Relaxed surfaces of La6N5F (C2/m)

Miller indices refer to the conventional cell with roughly a = 6.5 Å, b = 11.3 Å, c = 6.5 Å, beta = 109.6°. A slab's termination, or an adsorbate's site, needn't be the most stable one. Unless it was free, the lattice is the bulk crystal's, which may come from another functional.

A (10-1) slab with N added as an adsorbate (3 F, 18 La and 16 N atoms), relaxed in RPBE with the first 23 atoms held:
37
Lattice="7.5338 0 0 0 11.3405 0 0 0 21.2622" pbc="T T F"
La 3.865 0 6.475
F 5.703 5.67 6.496
La 7.446 0 6.826
N 5.522 1.672 6.833
La 0.148 3.744 6.822
La 0.148 7.597 6.822
N 5.522 9.668 6.833
N 1.919 2.099 6.871
La 3.697 3.674 6.866
La 3.697 7.666 6.866
N 1.919 9.242 6.871
N 1.741 5.67 6.95
La 5.706 1.931 9.35
La 5.706 9.409 9.35
N 0 0 9.381
F 3.767 0 9.381
La 1.828 1.931 9.412
N 0 3.708 9.381
N 3.767 3.737 9.381
La 1.91 5.67 9.377
N 0 7.633 9.381
N 3.767 7.603 9.381
La 1.828 9.409 9.412
La 5.694 5.672 9.513
N 5.592 2.209 11.848
N 1.876 2.312 11.838
N 5.61 5.67 11.776
N 1.879 9.029 11.836
N 5.587 9.132 11.844
La 3.828 3.678 12.012
La 3.828 7.66 12.012
F 1.784 5.671 12.089
La 7.454 3.558 12.157
La 7.454 7.793 12.165
La 1.795 11.337 12.82
La 5.616 11.338 12.955
N 7.508 11.319 13.866

A (10-1) slab with N added as an adsorbate (3 F, 18 La and 16 N atoms), relaxed in RPBE with the first 23 atoms held:
37
Lattice="7.5338 0 0 0 11.3405 0 0 0 21.2622" pbc="T T F"
La 3.865 0 6.475
F 5.703 5.67 6.496
La 7.446 0 6.826
N 5.522 1.672 6.833
La 0.148 3.744 6.822
La 0.148 7.597 6.822
N 5.522 9.668 6.833
N 1.919 2.099 6.871
La 3.697 3.674 6.866
La 3.697 7.666 6.866
N 1.919 9.242 6.871
N 1.741 5.67 6.95
La 5.706 1.931 9.35
La 5.706 9.409 9.35
N 0 0 9.381
F 3.767 0 9.381
La 1.828 1.931 9.412
N 0 3.708 9.381
N 3.767 3.737 9.381
La 1.91 5.67 9.377
N 0 7.633 9.381
N 3.767 7.603 9.381
La 1.828 9.409 9.412
La 5.528 5.541 9.678
N 5.93 1.515 11.831
N 2.077 1.63 11.893
N 4.951 5.489 11.946
N 1.732 9.084 11.88
N 5.773 9.109 11.884
La 0.183 0.006 11.959
La 0.004 7.602 12.048
La 3.869 7.826 12.08
La 2.834 3.95 12.389
La 3.985 0.747 12.891
La 6.215 3.625 12.932
F 0.796 5.283 13.219
N 4.211 2.896 13.731

A (10-1) slab with N added as an adsorbate (3 F, 18 La and 16 N atoms), relaxed in RPBE with the first 23 atoms held:
37
Lattice="7.5338 0 0 0 11.3405 0 0 0 21.2622" pbc="T T F"
La 3.865 0 6.475
F 5.703 5.67 6.496
La 7.446 0 6.826
N 5.522 1.672 6.833
La 0.148 3.744 6.822
La 0.148 7.597 6.822
N 5.522 9.668 6.833
N 1.919 2.099 6.871
La 3.697 3.674 6.866
La 3.697 7.666 6.866
N 1.919 9.242 6.871
N 1.741 5.67 6.95
La 5.706 1.931 9.35
La 5.706 9.409 9.35
N 0 0 9.381
F 3.767 0 9.381
La 1.828 1.931 9.412
N 0 3.708 9.381
N 3.767 3.737 9.381
La 1.91 5.67 9.377
N 0 7.633 9.381
N 3.767 7.603 9.381
La 1.828 9.409 9.412
La 5.655 5.67 9.352
N 5.697 5.67 11.605
La 0.026 0 11.934
N 1.968 1.734 11.938
N 5.629 2.055 11.902
N 5.629 9.285 11.902
N 1.968 9.607 11.938
La 3.893 3.698 11.973
La 7.389 3.709 12.008
La 3.893 7.642 11.973
La 7.389 7.632 12.008
F 1.818 5.67 12.144
La 3.621 0 12.253
N 5.631 5.67 12.952

A (10-1) slab with N added as an adsorbate (3 F, 18 La and 16 N atoms), relaxed in RPBE with the first 23 atoms held:
37
Lattice="7.5338 0 0 0 11.3405 0 0 0 21.2622" pbc="T T F"
La 3.865 0 6.475
F 5.703 5.67 6.496
La 7.446 0 6.826
N 5.522 1.672 6.833
La 0.148 3.744 6.822
La 0.148 7.597 6.822
N 5.522 9.668 6.833
N 1.919 2.099 6.871
La 3.697 3.674 6.866
La 3.697 7.666 6.866
N 1.919 9.242 6.871
N 1.741 5.67 6.95
La 5.706 1.931 9.35
La 5.706 9.409 9.35
N 0 0 9.381
F 3.767 0 9.381
La 1.828 1.931 9.412
N 0 3.708 9.381
N 3.767 3.737 9.381
La 1.91 5.67 9.377
N 0 7.633 9.381
N 3.767 7.603 9.381
La 1.828 9.409 9.412
La 5.657 5.699 9.471
F 1.877 7.56 11.131
N 5.638 1.781 11.789
N 5.628 5.895 11.813
N 1.931 1.92 11.915
N 5.735 9.238 11.886
N 1.97 10.086 11.929
La 3.716 3.785 12.035
N 1.846 5.082 12.001
La 7.502 11.323 12.015
La 0.087 3.677 12.098
La 3.949 7.674 12.095
La 7.369 7.511 12.151
La 3.621 0.191 12.367

A (10-1) slab (3 F, 18 La and 15 N atoms), relaxed in RPBE with the first 23 atoms held:
36
Lattice="7.5338 0 0 0 11.3405 0 0 0 21.2622" pbc="T T F"
La 3.865 0 6.475
F 5.703 5.67 6.496
La 7.446 0 6.826
N 5.522 1.672 6.833
La 0.148 3.744 6.822
La 0.148 7.597 6.822
N 5.522 9.668 6.833
N 1.919 2.099 6.871
La 3.697 3.674 6.866
La 3.697 7.666 6.866
N 1.919 9.242 6.871
N 1.741 5.67 6.95
La 5.706 1.931 9.35
La 5.706 9.409 9.35
N 0 0 9.381
F 3.767 0 9.381
La 1.828 1.931 9.412
N 0 3.708 9.381
N 3.767 3.737 9.381
La 1.91 5.67 9.377
N 0 7.633 9.381
N 3.767 7.603 9.381
La 1.828 9.409 9.412
La 5.622 5.669 9.383
N 5.791 5.669 11.813
La 0.106 -0.001 11.938
N 2.022 1.671 11.932
N 5.599 2.096 11.89
La 3.832 3.668 11.902
La 7.375 3.744 11.945
La 7.379 7.599 11.945
La 3.835 7.669 11.9
N 5.602 9.242 11.889
N 2.015 9.662 11.932
F 1.805 5.671 12.235
La 3.684 11.339 12.293

A (131) slab (3 F, 18 La and 15 N atoms), relaxed in RPBE with the first 12 atoms held:
36
Lattice="8.4345 0 0 3.3672 10.1419 0 0 0 21.1851" pbc="T T F"
N 0.897 2.522 10.546
La 1.726 5.086 10.488
F 5.914 0.847 10.593
La 3.291 1.746 10.618
La 6.794 3.517 10.586
N 4.238 4.223 10.579
N 7.598 5.918 10.593
N 10.957 7.612 10.606
La 8.402 8.319 10.599
N 5.864 9.313 10.639
La 3.469 10.089 10.567
La 5.035 6.749 10.697
La 5.994 0.854 7.737
F 5.028 6.737 7.769
La 9.22 2.525 8.038
La 7.708 5.855 7.989
La 10.847 7.694 8.039
N 8.311 0.066 8.069
N 3.498 1.599 8.078
N 6.68 3.311 8.076
La 4.228 4.04 8.066
N 9.933 5.151 8.084
N 8.531 8.525 8.074
La 6.042 9.464 8.053
N 8.33 0.095 13.108
N 3.517 1.628 13.116
La 9.153 2.371 13.132
N 6.664 3.31 13.112
La 4.348 4.141 13.146
N 5.262 6.684 13.101
La 10.967 7.795 13.119
N 8.515 8.524 13.109
La 5.975 9.31 13.147
La 7.488 5.98 13.196
La 5.834 0.839 13.448
F 1.733 5.098 13.416

A (131) slab with N added as an adsorbate (3 F, 18 La and 16 N atoms), relaxed in RPBE with the first 24 atoms held:
37
Lattice="8.4345 0 0 3.3672 10.1419 0 0 0 21.1851" pbc="T T F"
La 5.994 0.854 6.487
F 5.028 6.737 6.519
La 7.708 5.855 6.739
N 8.311 0.066 6.819
N 3.498 1.599 6.828
La 9.22 2.525 6.788
N 6.68 3.311 6.826
La 4.228 4.04 6.816
N 9.933 5.151 6.834
La 10.847 7.694 6.789
N 8.531 8.525 6.824
La 6.042 9.464 6.803
La 1.726 5.086 9.238
F 5.914 0.847 9.343
N 0.897 2.522 9.296
La 6.794 3.517 9.336
N 4.238 4.223 9.329
N 7.598 5.918 9.343
La 8.402 8.319 9.349
La 3.469 10.089 9.317
La 3.291 1.746 9.368
La 5.035 6.749 9.447
N 10.957 7.612 9.356
N 5.864 9.313 9.389
N 8.399 0.016 11.626
N 5.255 6.799 11.841
N 3.582 1.665 11.875
N 6.673 3.246 11.87
La 4.363 4.073 11.903
N 8.495 8.394 11.859
La 9.135 2.364 11.968
La 7.483 6.045 11.968
La 10.991 7.796 11.966
La 5.895 9.341 11.984
La 5.899 0.817 12.186
F 1.701 5.071 12.171
N 0.016 0.039 13.001

A (131) slab with N added as an adsorbate (3 F, 18 La and 16 N atoms), relaxed in RPBE with the first 24 atoms held:
37
Lattice="8.4345 0 0 3.3672 10.1419 0 0 0 21.1851" pbc="T T F"
La 5.994 0.854 6.487
F 5.028 6.737 6.519
La 7.708 5.855 6.739
N 8.311 0.066 6.819
N 3.498 1.599 6.828
La 9.22 2.525 6.788
N 6.68 3.311 6.826
La 4.228 4.04 6.816
N 9.933 5.151 6.834
La 10.847 7.694 6.789
N 8.531 8.525 6.824
La 6.042 9.464 6.803
La 1.726 5.086 9.238
F 5.914 0.847 9.343
N 0.897 2.522 9.296
La 6.794 3.517 9.336
N 4.238 4.223 9.329
N 7.598 5.918 9.343
La 8.402 8.319 9.349
La 3.469 10.089 9.317
La 3.291 1.746 9.368
La 5.035 6.749 9.447
N 10.957 7.612 9.356
N 5.864 9.313 9.389
N 5.082 6.778 11.692
N 8.354 0.081 11.862
N 3.556 1.706 11.881
La 9.13 2.379 11.884
N 6.655 3.198 11.87
N 8.539 8.415 11.852
La 5.928 9.297 11.941
La 4.392 4.097 11.958
La 2.596 7.796 11.969
F 10.004 5.16 12.116
La 7.48 6.097 12.057
La 5.842 0.827 12.171
N 5.209 6.869 13.026

A (131) slab with N added as an adsorbate (3 F, 18 La and 16 N atoms), relaxed in RPBE with the first 24 atoms held:
37
Lattice="8.4345 0 0 3.3672 10.1419 0 0 0 21.1851" pbc="T T F"
La 5.994 0.854 6.487
F 5.028 6.737 6.519
La 7.708 5.855 6.739
N 8.311 0.066 6.819
N 3.498 1.599 6.828
La 9.22 2.525 6.788
N 6.68 3.311 6.826
La 4.228 4.04 6.816
N 9.933 5.151 6.834
La 10.847 7.694 6.789
N 8.531 8.525 6.824
La 6.042 9.464 6.803
La 1.726 5.086 9.238
F 5.914 0.847 9.343
N 0.897 2.522 9.296
La 6.794 3.517 9.336
N 4.238 4.223 9.329
N 7.598 5.918 9.343
La 8.402 8.319 9.349
La 3.469 10.089 9.317
La 3.291 1.746 9.368
La 5.035 6.749 9.447
N 10.957 7.612 9.356
N 5.864 9.313 9.389
F 2.528 3.367 11.187
N 8.492 0.184 11.785
N 6.747 3.422 11.817
N 4.98 6.597 11.754
N 8.464 8.478 11.833
N 3.711 1.127 11.876
La 8.989 2.463 12.034
N 9.876 5.613 11.951
La 2.522 7.562 12.013
La 5.915 9.346 11.997
La 4.463 4.283 12.051
La 7.696 6.019 12.097
La 5.828 0.618 12.279
